Relaxed structures from a DFT study of an O vacancy near the interface of HfO2/SiO2 on Si(110)

They can include metastable forms and reference structures, such as a clean host or a free molecule. Learned potentials proposed many of the starting structures, and made any amorphous part.

A periodic cell (H4Hf34O129Si122, charge +1, net moment 1 μB), relaxed in r2SCAN:
289
Lattice="10.8885 0 0 0 11.549 0 -0.6497 0.8591 35.8661" pbc="T T T"
Si 2.388 5.857 0.143
Si 6.695 7.98 0.241
Si 2.536 9.873 0.225
Si 6.746 3.969 0.328
Si 8.01 6.005 0.255
Si 1.166 7.92 0.295
Si 7.888 10.042 0.319
Si 2.571 2.145 0.445
Si 1.217 0.234 0.54
Si 6.48 0.386 0.504
Si 8.09 2.054 0.495
Si 1.087 3.951 0.516
Si 3.909 5.972 2.063
Si 5.292 7.914 2.167
Si 3.87 9.812 2.208
Si 5.344 4.077 2.258
Si 9.32 5.99 2.26
Si 10.714 7.922 2.266
Si 9.314 9.861 2.252
Si 5.166 0.215 2.385
Si 10.755 0.176 2.437
Si 9.422 2.108 2.401
Si 3.915 2.194 2.358
Si 10.684 4.062 2.432
Si 2.581 5.995 4.099
Si 6.6 7.907 4.15
Si 6.622 0.2 4.229
Si 7.974 2.128 4.245
Si 6.645 4.085 4.216
Si 7.996 6.004 4.203
Si 1.173 7.903 4.195
Si 2.555 9.802 4.186
Si 7.981 9.818 4.196
Si 1.232 0.199 4.296
Si 2.532 2.167 4.254
Si 1.192 4.103 4.296
Si 5.266 0.211 6.141
Si 5.275 4.074 6.129
Si 3.898 5.994 6.084
Si 9.343 6.005 6.14
Si 5.269 7.9 6.092
Si 10.727 7.906 6.138
Si 3.917 9.831 6.122
Si 9.343 9.827 6.133
Si 10.711 0.204 6.156
Si 9.352 2.146 6.171
Si 3.915 2.154 6.153
Si 10.711 4.079 6.215
Si 1.207 0.215 8.036
Si 6.594 7.906 8.029
Si 6.617 0.223 8.063
Si 2.558 2.148 8.075
Si 7.99 2.144 8.102
Si 1.188 4.075 8.146
Si 6.622 4.072 8.062
Si 2.566 5.979 8.061
Si 7.981 5.995 8.057
Si 1.211 7.923 8.053
Si 2.572 9.836 8.067
Si 7.963 9.821 8.056
Si 9.392 6.023 9.941
Si 10.68 11.741 9.88
Si 9.385 2.15 10.022
Si 3.878 2.161 10.029
Si 5.299 4.049 10.011
Si 3.894 5.953 10.031
Si -0.148 7.935 9.965
Si 5.239 7.896 9.96
Si 3.898 9.847 10.037
Si 9.329 9.836 9.975
Si 5.255 11.771 9.977
Si -0.173 4.087 10.092
Si 6.845 4.06 11.816
Si 6.678 7.898 11.803
Si 1.094 11.752 11.773
Si 2.347 2.181 11.851
Si 8.101 6.022 11.867
Si 1.226 7.898 11.874
Si 8.013 9.84 11.941
Si 6.655 11.802 11.854
Si 8.098 2.081 11.991
Si 2.519 5.95 11.989
Si 2.513 9.865 11.978
Si 1.003 4.085 12.162
Si 5.353 4.123 13.53
Si 5.149 0.472 13.606
Si 3.806 2.372 13.601
Si 5.343 8.03 13.698
Si -0.151 11.719 13.731
Si 4.025 6.036 13.808
Si -0.07 7.819 13.796
Si 9.456 9.703 13.844
Si 4.071 9.977 13.775
Si 9.313 6.006 13.885
Si 9.193 1.908 14.127
Si 10.456 3.971 14.231
O 1.188 11.854 14.726
H 5.833 0.789 14.865
H 8.327 6.238 14.979
O 6.32 8.335 14.973
O 3.274 2.798 15.131
O 5.611 3.994 15.192
O 0.885 7.929 15.155
O 3.467 5.487 15.285
O 8.723 9.335 15.276
O 8.206 1.485 15.398
O 3.837 9.829 15.398
O 0.286 4.103 15.725
Si 4.087 4.054 15.854
Si 7.245 9.235 15.945
O 6.802 10.796 16.08
Si 1.168 11.595 16.319
O 0.362 10.197 16.496
Si 7.575 0.581 16.623
Si 0.922 8.675 16.586
Si 3.418 10.006 16.933
O 0.393 1.247 17.016
O 2.623 11.424 16.992
O 2.417 8.748 17.196
Si -0.005 4.233 17.328
O 4.047 3.95 17.435
O 7.186 8.49 17.352
O 6.508 1.429 17.52
O 9.44 4.995 17.492
O -0.022 7.948 17.642
O 8.753 11.633 17.613
O 1.097 5.213 18.032
O 4.532 9.994 18.101
Si 0.454 2.155 18.357
O 7.084 5.837 18.623
Si 8.665 5.645 18.73
O 1.966 2.329 18.984
Si 6.514 1.803 19.112
O 9.025 7.246 19.095
Hf 6.901 7.895 19.186
Si 10.497 7.973 19.2
O 7.337 3.151 19.354
Hf 3.663 3.725 19.358
Hf 9.138 11.157 19.476
O -0.208 1.231 19.591
Si 1.268 5.539 19.634
O 4.82 7.923 19.636
Si 4.256 9.494 19.645
O 5.009 2.071 19.749
O 7.255 0.596 19.949
O 2.851 5.591 19.885
O 10.38 9.434 19.896
O 7.737 9.605 19.87
O 0.605 6.984 19.993
O 2.749 9.787 20.099
O 8.995 4.958 20.159
O 0.565 4.34 20.464
O 5.036 4.78 20.502
Hf 7 4.527 20.764
O 5.233 10.136 20.756
Hf 1.591 1.505 21.034
O 6.726 6.699 21.006
O 2.992 2.98 21.136
Hf 4.493 6.645 21.407
O 9.043 11.294 21.506
Hf 6.92 10.768 21.605
O 3.161 12.05 21.749
O 0.715 11.22 21.912
Hf 4.575 2.102 21.984
Hf 10.1 4.639 21.955
O 3.102 7.976 22.001
O 6.388 3.045 22.07
O 9.546 7.444 22.063
Hf 2.496 10.015 22.102
Hf 9.997 9.429 22.194
O 8.081 5.014 22.569
O 7.803 9.213 22.589
O 5.651 12.01 22.619
O 9.442 2.859 22.699
O 1.01 2.177 22.806
O 3.413 5.585 22.789
Hf 7.743 7.127 22.812
O 0.953 8.798 22.903
O 0.545 5.556 22.971
O 5.615 7.407 23.084
Hf 10.145 0.871 23.21
Hf 1.791 7 23.438
O 3.754 2.889 23.719
O 3.783 10.028 23.733
Hf 7.579 2.897 23.76
O 8.231 0.947 23.87
O 9.81 10.479 23.86
O 5.976 4.677 24.446
Hf 4.011 4.836 24.529
Hf 4.879 8.5 24.601
O 6.288 10.127 24.607
Hf 4.968 11.676 24.569
Hf 1.902 2.297 24.73
O 6.055 1.87 24.793
O 8.339 6.748 24.751
O 3.33 7.135 24.822
O 0.19 1.136 24.988
O 3.125 0.771 25.243
O 2.072 4.28 25.258
O 0.678 6.823 25.344
Hf 8.284 10.549 25.378
O 7.96 3.519 25.649
Hf 7.151 5.453 26.007
O 5.862 7.086 25.981
O 9.733 9.243 25.996
Hf 9.797 7.361 26.117
O 8.87 12.037 26.466
O 3.883 5.422 26.635
O 4.514 9.246 26.58
O 5.262 11.813 26.629
Hf 6.441 2.349 26.738
Hf 1.739 5.686 26.788
O 1.589 2.051 26.867
O 7.372 9.835 27.042
Hf -0.112 12.067 27.035
O 4.395 2.573 27.169
O 8.574 6.154 27.326
Hf 3.249 0.798 27.396
O 6.227 4.284 27.398
Hf 4.455 7.348 27.442
O 1.736 10.841 27.364
O 0.131 4.672 27.55
O 2.443 7.557 27.591
Hf 5.736 10.211 27.903
O -0.123 7.417 27.98
Hf 1.119 9.048 28.252
Hf 4.385 4.188 28.403
O 6.802 1.643 28.518
O -0.435 1.752 28.476
O 2.446 4.567 28.46
O -0.509 10.457 28.458
Hf 1.029 3.048 28.678
O 5.354 8.509 28.924
Hf 9.766 5.676 28.964
O 4.89 6.066 29.014
O 4.29 11.439 29.004
O 2.628 1.841 29.246
O 8.022 11.29 29.647
O 8.248 4.625 29.719
Si 9.491 10.633 29.811
Si 7.299 1.159 29.964
O 0.188 4.335 30.119
O 1.731 8.984 30.067
O 4.679 3.297 30.295
O 9.191 9.157 30.296
Hf 4.097 1.142 30.571
O 8.338 2.19 30.622
O 9.748 6.734 30.646
Hf 5.35 7.222 30.617
O 6.021 0.917 30.917
O -0.491 11.464 30.858
O 7.219 7.521 31.032
Si 8.165 3.743 31.061
Si 8.779 7.892 31.184
O 3.988 8.405 31.366
Si 2.393 8.49 31.476
O 0.421 2.302 31.628
Si 0.045 3.888 31.687
Si 5.185 4.049 31.691
O 4.818 5.596 31.696
O 6.781 3.898 31.875
O 1.793 7.036 31.877
Si -0.237 0.886 32.105
O 9.385 4.078 32.104
O 3.269 11.779 32.103
O 1.096 4.652 32.652
O 8.992 8.346 32.729
O 1.988 9.497 32.667
O 4.411 3.106 32.794
O 9.267 1.111 32.91
Si 1.286 6.195 33.145
Si 2.263 11.023 33.116
O 0.833 11.769 33.105
O -0.175 6.635 33.658
Si 9.578 7.691 34.057
Si 4.337 3.065 34.417
O 2.273 6.408 34.445
Si 8.947 1.161 34.478
O 2.743 10.954 34.684
O 8.122 2.501 34.899
O 2.794 3.077 34.907
O 5.096 4.414 34.936
O 8.421 6.896 34.868
H 5.132 8.809 34.925
O 8.166 11.34 34.886
O 5.015 1.698 34.988
O 10.241 8.848 34.983
O -0.531 1.275 35.224
H -0.521 4.624 35.256

A periodic cell (H4Hf34O129Si122), relaxed in r2SCAN:
289
Lattice="10.8885 0 0 0 11.549 0 -0.6497 0.8591 35.8661" pbc="T T T"
Si 2.395 5.859 0.16
Si 2.539 9.873 0.24
Si 6.753 3.968 0.334
Si 8.015 6.005 0.266
Si 1.175 7.917 0.306
Si 6.705 7.98 0.253
Si 7.898 10.043 0.33
Si 1.225 0.235 0.549
Si 6.491 0.383 0.513
Si 2.58 2.144 0.457
Si 8.095 2.056 0.505
Si 1.099 3.949 0.527
Si 3.92 5.971 2.073
Si 5.299 7.916 2.178
Si 3.88 9.81 2.217
Si 5.35 4.077 2.264
Si 9.328 5.987 2.267
Si 10.718 7.923 2.273
Si 9.322 9.86 2.262
Si 5.175 0.215 2.392
Si 10.759 0.178 2.443
Si 9.428 2.107 2.408
Si 3.925 2.19 2.367
Si 10.688 4.064 2.438
Si 2.584 5.996 4.108
Si 6.632 0.196 4.237
Si 6.654 4.082 4.221
Si 8.003 6.005 4.21
Si 1.181 7.901 4.202
Si 6.61 7.902 4.16
Si 2.561 9.804 4.195
Si 7.987 9.818 4.206
Si 1.24 0.196 4.3
Si 7.98 2.128 4.253
Si 2.537 2.169 4.262
Si 1.199 4.099 4.302
Si 5.272 0.211 6.145
Si 5.28 4.075 6.132
Si 3.907 5.99 6.091
Si 9.352 6 6.147
Si 5.274 7.902 6.099
Si 10.735 7.905 6.146
Si 3.928 9.824 6.127
Si 9.352 9.822 6.141
Si 10.718 0.204 6.163
Si 3.925 2.149 6.155
Si 9.361 2.141 6.176
Si 10.717 4.08 6.22
Si 1.22 0.206 8.039
Si 6.602 7.902 8.036
Si 6.625 0.218 8.064
Si 2.567 2.147 8.079
Si 7.994 2.145 8.105
Si 1.2 4.066 8.147
Si 6.631 4.066 8.063
Si 2.573 5.977 8.067
Si 7.984 5.998 8.06
Si 1.222 7.916 8.06
Si 2.58 9.834 8.071
Si 7.968 9.823 8.063
Si 9.401 6.015 9.938
Si 10.69 11.745 9.882
Si 9.399 2.141 10.016
Si 3.888 2.154 10.03
Si 5.307 4.046 10.013
Si 3.907 5.944 10.037
Si -0.146 7.934 9.968
Si 5.245 7.894 9.966
Si 3.908 9.84 10.041
Si 9.342 9.831 9.977
Si 5.262 11.77 9.98
Si -0.17 4.09 10.085
Si 6.856 4.044 11.819
Si 6.689 7.886 11.808
Si 1.11 11.749 11.774
Si 2.358 2.185 11.86
Si 8.103 6.014 11.861
Si 1.238 7.889 11.871
Si 8.015 9.836 11.937
Si 6.668 11.792 11.851
Si 8.107 2.077 11.984
Si 2.528 5.953 11.99
Si 2.515 9.867 11.978
Si 1.015 4.08 12.15
Si 5.363 4.124 13.531
Si 5.157 0.466 13.601
Si 3.827 2.362 13.602
Si 5.344 8.03 13.696
Si -0.146 11.711 13.727
Si 4.046 6.024 13.803
Si -0.068 7.818 13.785
Si 9.463 9.696 13.833
Si 4.082 9.968 13.761
Si 9.322 6 13.877
Si 9.21 1.901 14.118
Si 10.463 3.969 14.216
O 1.191 11.828 14.736
H 5.864 0.743 14.854
H 8.341 6.239 14.976
O 6.314 8.329 14.988
O 3.287 2.79 15.139
O 5.627 3.979 15.201
O 0.882 7.924 15.156
O 3.484 5.486 15.294
O 8.726 9.339 15.275
O 8.223 1.481 15.403
O 3.829 9.844 15.392
O 0.291 4.097 15.724
Si 4.101 4.049 15.846
Si 7.251 9.229 15.938
O 6.81 10.787 16.11
Si 1.167 11.579 16.325
O 0.359 10.186 16.526
Si 7.584 0.582 16.618
Si 0.926 8.664 16.583
Si 3.419 10 16.924
O 0.394 1.234 17.025
O 2.618 11.413 17.015
O 2.423 8.738 17.195
Si 0.005 4.228 17.318
O 4.059 3.947 17.437
O 7.202 8.482 17.354
O 6.519 1.431 17.523
O 9.451 4.99 17.503
O -0.007 7.929 17.65
O 8.758 11.641 17.626
O 1.107 5.199 18.04
O 4.534 9.983 18.098
Si 0.459 2.151 18.354
O 7.092 5.828 18.636
Si 8.675 5.64 18.736
O 1.971 2.326 18.988
Si 6.524 1.8 19.111
O 9.031 7.242 19.104
Hf 6.909 7.893 19.176
Si 10.507 7.965 19.202
Hf 3.668 3.72 19.346
O 7.348 3.146 19.365
Hf 9.15 11.156 19.473
O -0.199 1.23 19.6
Si 1.274 5.53 19.639
O 4.825 7.915 19.639
Si 4.258 9.487 19.638
O 5.018 2.068 19.752
O 2.857 5.586 19.894
O 10.386 9.425 19.902
O 7.742 9.601 19.875
O 7.262 0.593 19.954
O 0.606 6.972 20.004
O 2.751 9.775 20.1
O 9.003 4.956 20.169
O 0.573 4.331 20.476
O 5.041 4.773 20.503
Hf 7.005 4.525 20.766
O 5.231 10.132 20.753
Hf 1.596 1.507 21.032
O 6.726 6.693 21.013
O 2.998 2.976 21.138
Hf 4.496 6.637 21.401
O 9.047 11.29 21.51
Hf 6.922 10.76 21.595
O 3.166 12.045 21.745
O 0.72 11.216 21.916
Hf 4.581 2.097 21.976
Hf 10.105 4.636 21.959
O 3.106 7.97 22.004
O 6.392 3.042 22.076
O 9.548 7.439 22.071
Hf 2.5 10.012 22.097
Hf 9.998 9.425 22.194
O 8.084 5.008 22.577
O 7.805 9.21 22.593
O 5.657 12.004 22.619
O 9.447 2.854 22.702
O 1.015 2.172 22.811
O 3.416 5.582 22.793
Hf 7.743 7.124 22.813
O 0.957 8.795 22.903
O 0.548 5.555 22.978
O 5.616 7.405 23.089
Hf 10.15 0.865 23.208
Hf 1.796 6.999 23.438
O 3.758 2.883 23.721
O 3.786 10.026 23.732
Hf 7.585 2.894 23.761
O 8.239 0.944 23.879
O 9.815 10.474 23.862
O 5.976 4.676 24.451
Hf 4.012 4.828 24.529
Hf 4.88 8.498 24.602
O 6.289 10.125 24.612
Hf 4.973 11.674 24.568
Hf 1.906 2.29 24.732
O 6.06 1.866 24.794
O 8.339 6.745 24.754
O 3.33 7.136 24.827
O 0.195 1.129 24.991
O 3.13 0.765 25.247
O 2.073 4.274 25.26
O 0.68 6.818 25.348
Hf 8.288 10.547 25.377
O 7.961 3.517 25.651
Hf 7.151 5.452 26.009
O 5.864 7.084 25.985
O 9.734 9.239 25.997
Hf 9.799 7.356 26.119
O 8.876 12.031 26.47
O 3.884 5.419 26.636
O 4.514 9.244 26.583
O 5.267 11.812 26.632
Hf 6.44 2.348 26.739
Hf 1.741 5.68 26.79
O 1.592 2.046 26.872
O 7.374 9.832 27.041
Hf -0.108 12.063 27.038
O 4.395 2.572 27.17
O 8.576 6.149 27.328
Hf 3.253 0.794 27.401
O 6.227 4.283 27.4
Hf 4.456 7.345 27.443
O 1.739 10.838 27.369
O 0.134 4.668 27.553
O 2.443 7.552 27.594
Hf 5.739 10.208 27.906
O -0.125 7.416 27.982
Hf 1.119 9.044 28.257
Hf 4.388 4.184 28.41
O 6.803 1.65 28.519
O -0.435 1.752 28.476
O 2.449 4.561 28.463
O -0.508 10.454 28.462
Hf 1.03 3.044 28.687
O 5.359 8.504 28.924
Hf 9.767 5.674 28.97
O 4.89 6.064 29.015
O 4.295 11.437 29.007
O 2.63 1.835 29.25
O 8.019 11.29 29.636
O 8.25 4.621 29.72
Si 9.488 10.632 29.813
Si 7.3 1.159 29.964
O 0.19 4.337 30.121
O 1.729 8.976 30.071
O 4.68 3.294 30.299
O 9.181 9.158 30.297
Hf 4.099 1.14 30.581
O 8.34 2.188 30.622
O 9.746 6.737 30.644
Hf 5.351 7.217 30.622
O 6.024 0.913 30.917
O -0.5 11.467 30.858
O 7.219 7.517 31.036
Si 8.167 3.74 31.065
Si 8.778 7.893 31.193
O 3.987 8.402 31.361
Si 2.393 8.484 31.482
O 0.419 2.301 31.618
Si 0.049 3.888 31.692
Si 5.184 4.043 31.7
O 4.819 5.591 31.695
O 6.782 3.896 31.874
O 1.798 7.029 31.88
Si -0.239 0.886 32.108
O 9.387 4.078 32.103
O 3.273 11.768 32.104
O 1.102 4.649 32.651
O 8.995 8.347 32.733
O 1.99 9.494 32.668
O 4.413 3.098 32.798
O 9.269 1.114 32.915
Si 2.266 11.019 33.125
O 0.838 11.766 33.093
Si 1.286 6.192 33.155
O -0.182 6.629 33.641
Si 9.582 7.689 34.065
Si 4.345 3.061 34.429
O 2.27 6.41 34.449
Si 8.958 1.162 34.492
O 2.742 10.952 34.687
O 8.133 2.501 34.905
O 2.801 3.074 34.911
O 5.107 4.413 34.931
O 8.423 6.897 34.869
H 5.147 8.812 34.931
O 8.183 11.337 34.896
O 5.027 1.694 34.989
O -0.63 8.844 34.979
O -0.509 1.28 35.214
H -0.5 4.632 35.258

A periodic cell (H4Hf34O129Si122, charge +2), relaxed in r2SCAN:
289
Lattice="10.8885 0 0 0 11.549 0 -0.6497 0.8591 35.8661" pbc="T T T"
Si 2.364 5.868 0.141
Si 7.973 6.015 0.209
Si 6.66 7.988 0.215
Si 2.502 9.876 0.238
Si 6.718 3.969 0.276
Si 1.146 7.922 0.296
Si 7.863 10.039 0.303
Si 2.54 2.148 0.422
Si 1.189 0.24 0.528
Si 6.46 0.377 0.492
Si 8.057 2.058 0.472
Si 1.063 3.956 0.486
Si 3.889 5.984 2.04
Si 5.263 7.929 2.144
Si 5.318 4.092 2.211
Si 9.284 5.999 2.22
Si 10.674 7.932 2.246
Si 3.849 9.823 2.201
Si 9.286 9.869 2.23
Si 3.894 2.206 2.323
Si 5.137 0.23 2.364
Si 10.714 0.192 2.411
Si 9.388 2.121 2.376
Si 10.645 4.078 2.39
Si 2.547 6.014 4.063
Si 6.572 7.922 4.122
Si 6.595 0.216 4.2
Si 7.937 2.149 4.218
Si 2.497 2.191 4.21
Si 1.161 4.121 4.246
Si 6.616 4.101 4.171
Si 7.961 6.025 4.167
Si 1.147 7.917 4.165
Si 2.519 9.823 4.166
Si 7.946 9.837 4.166
Si 1.204 0.219 4.257
Si 3.867 6.018 6.043
Si 5.228 0.238 6.1
Si 10.676 0.234 6.111
Si 3.882 2.177 6.103
Si 9.322 2.169 6.138
Si 5.237 4.102 6.076
Si 9.312 6.029 6.104
Si 5.229 7.931 6.058
Si 10.697 7.929 6.102
Si 9.325 9.847 6.086
Si 3.885 9.852 6.097
Si 10.674 4.108 6.156
Si 1.171 0.239 7.987
Si 6.601 0.24 8
Si 2.517 2.178 8.021
Si 6.595 4.105 7.997
Si 2.528 6.012 8.011
Si 7.939 6.04 8.016
Si 1.177 7.947 8.019
Si 6.565 7.948 7.987
Si 2.528 9.869 8.037
Si 7.94 9.852 7.997
Si 7.951 2.181 8.069
Si 1.154 4.104 8.074
Si 10.624 11.78 9.818
Si 3.898 2.164 9.927
Si 5.267 4.088 9.932
Si 9.332 6.078 9.915
Si 5.199 7.955 9.909
Si 10.7 7.976 9.928
Si 9.287 9.857 9.926
Si 5.239 11.781 9.903
Si 9.35 2.181 9.99
Si 10.658 4.145 9.996
Si 3.892 6.004 9.954
Si 3.844 9.884 10.015
Si 2.406 2.176 11.747
Si 6.793 4.089 11.745
Si 1.048 11.809 11.697
Si 7.982 6.091 11.819
Si 1.188 7.934 11.841
Si 6.527 7.955 11.829
Si 6.615 11.812 11.79
Si 1.181 4.132 11.872
Si 2.555 6.046 11.911
Si 7.932 9.85 11.871
Si 8.03 2.116 11.953
Si 2.442 9.931 11.974
O 0.479 3.929 13.384
Si 5.317 4.163 13.457
Si 5.149 0.488 13.563
Si 3.81 2.379 13.552
Si 10.608 11.751 13.606
Si 3.985 6.037 13.801
Si -0.121 7.863 13.757
Si 5.16 8.106 13.76
Si 9.341 9.713 13.774
Si 3.932 10.093 13.83
Si 9.132 6.151 13.879
Si 9.029 1.881 14.155
Si 10.072 4.04 14.348
O 1.053 11.767 14.678
H 5.892 0.719 14.805
H 8.144 6.443 14.953
O 6.14 8.384 15.046
O 3.299 2.761 15.118
O 5.645 3.989 15.111
O 0.83 7.931 15.148
O 8.59 9.363 15.212
O 3.451 5.439 15.29
O 8.122 1.424 15.454
O 3.553 10.305 15.474
Si 4.144 4.016 15.807
Si 7.151 9.238 15.955
O 6.727 10.783 16.209
Si 0.841 11.538 16.215
O 0.181 10.11 16.549
Si 0.881 8.616 16.595
Si 7.568 0.53 16.715
Si 10.476 4.516 16.69
O 0.369 1.341 17
Si 3.302 10.137 17.035
O 2.375 8.827 17.19
O 9.088 5.052 17.288
O 7.139 8.456 17.349
O 2.21 11.473 17.299
O 4.217 3.867 17.387
O 8.821 11.596 17.622
O 6.549 1.378 17.652
O 0.119 7.733 17.681
O 0.634 4.525 17.883
O 4.433 10.199 18.158
Si 1.343 1.114 18.299
Si 8.528 5.641 18.691
O 6.955 5.875 18.707
O 2.33 2.161 18.914
O 8.987 7.213 18.994
Si 6.601 1.782 19.227
Si 10.533 7.719 19.233
Hf 6.897 7.972 19.213
Hf 3.886 3.689 19.311
O 7.221 3.252 19.354
O 2.583 5.173 19.422
Hf 9.28 10.952 19.435
O 0.445 0.558 19.515
Si 1.024 4.965 19.455
O 4.853 8.11 19.735
O 7.933 9.577 19.776
Si 4.397 9.725 19.762
O 5.101 1.955 19.897
O 0.376 6.418 19.884
O 7.52 0.691 20.042
O -0.324 9.165 19.958
O 8.979 4.926 20.072
O 2.91 10.002 20.283
O 0.462 3.812 20.465
O 4.98 4.998 20.481
O 5.546 10.357 20.676
Hf 6.949 4.638 20.766
O 6.784 6.808 21.047
Hf 1.624 1.646 21.135
O 3.065 3.044 21.126
O 9.297 11.237 21.42
Hf 4.602 6.817 21.55
Hf 7.146 11.059 21.798
O 3.123 0.602 21.909
Hf 10.098 4.658 21.929
O 3.113 8.041 22.037
Hf 4.57 2.123 22.077
O 6.337 3.164 22.076
O 9.636 7.432 22.112
O 0.753 11.243 22.16
Hf 10.085 9.432 22.265
Hf 2.512 10.1 22.261
O 8.092 5.064 22.534
O 7.884 9.269 22.536
O 5.58 12.016 22.697
O 0.651 5.526 22.826
O 3.494 5.641 22.801
Hf 7.814 7.208 22.827
O 1.025 2.219 22.906
O 9.511 2.969 22.865
O 0.997 8.805 23.033
O 5.689 7.485 23.159
Hf 10.164 0.875 23.26
O 8.079 0.964 23.27
Hf 1.826 6.981 23.454
Hf 7.569 2.969 23.716
O 3.767 2.941 23.796
O 3.827 10.044 23.836
O 9.728 10.521 23.918
O 5.996 4.696 24.452
Hf 4.03 4.879 24.579
Hf 4.913 8.516 24.716
O 6.369 10.107 24.672
Hf 5.028 11.674 24.661
O 6.158 1.843 24.804
Hf 1.933 2.317 24.809
O 8.353 6.794 24.768
O 3.373 7.145 24.835
O 0.188 1.163 25.036
O 3.185 0.786 25.3
O 2.096 4.299 25.31
O 0.714 6.736 25.311
Hf 8.311 10.344 25.546
O 7.98 3.531 25.631
Hf 7.169 5.454 26.028
O 5.877 7.09 26.041
Hf 9.864 7.269 26.126
O 9.867 9.164 26.06
O 8.856 12.002 26.343
O 3.893 5.445 26.685
O 4.569 9.273 26.662
O 5.361 11.813 26.704
Hf 6.475 2.359 26.757
O 1.609 2.029 26.915
Hf 1.746 5.684 26.871
Hf -0.1 12.064 27.042
O 4.42 2.568 27.187
O 7.433 9.703 27.201
O 8.613 6.114 27.326
O 6.237 4.302 27.396
O 1.733 10.85 27.392
Hf 3.28 0.791 27.459
Hf 4.479 7.356 27.523
O 0.146 4.621 27.576
O 2.475 7.586 27.604
O -0.03 7.311 27.961
Hf 5.785 10.212 28.03
Hf 1.104 9.044 28.255
Hf 4.407 4.183 28.43
O 10.343 10.451 28.441
O -0.463 1.754 28.455
O 2.459 4.532 28.497
O 6.837 1.738 28.555
Hf 1.026 3.023 28.733
Hf 9.77 5.633 29.002
O 5.359 8.512 29.005
O 4.899 6.059 29.07
O 4.318 11.441 29.055
O 2.634 1.813 29.281
O 7.968 11.3 29.594
O 8.242 4.607 29.746
Si 9.434 10.62 29.788
Si 7.299 1.185 29.987
O 0.186 4.333 30.144
O 1.703 8.975 30.065
O 9.086 9.142 30.229
O 4.689 3.298 30.302
Hf 4.098 1.153 30.642
O 9.742 6.755 30.622
O 8.357 2.183 30.656
Hf 5.332 7.194 30.702
O -0.555 11.443 30.84
O 6.028 0.925 30.938
Si 8.163 3.734 31.099
O 7.207 7.473 31.093
Si 8.759 7.895 31.183
O 3.954 8.394 31.38
Si 2.358 8.471 31.485
O 0.394 2.281 31.587
Si 0.042 3.871 31.716
Si 5.175 4.026 31.721
O 4.791 5.568 31.752
O 6.772 3.885 31.897
O 1.766 7.009 31.854
Si -0.273 0.866 32.09
O 9.384 4.08 32.129
O 3.26 11.738 32.117
O 1.096 4.633 32.667
O 9.027 8.394 32.696
O 1.943 9.475 32.668
O 4.387 3.034 32.766
O 9.24 1.103 32.896
Si 1.264 6.189 33.147
Si 2.232 10.998 33.127
O 0.811 11.753 33.066
O -0.208 6.629 33.619
Si 9.568 7.708 34.037
Si 4.306 3.03 34.405
O 2.25 6.429 34.433
Si 8.926 1.154 34.472
O 2.705 10.942 34.684
O 8.38 6.93 34.812
O 8.102 2.496 34.879
O 2.761 3.058 34.873
O 5.074 4.389 34.878
H 5.096 8.834 34.898
O 8.149 11.332 34.871
O 4.986 1.668 34.969
O 10.24 8.853 34.962
O -0.537 1.273 35.186
H -0.535 4.642 35.216
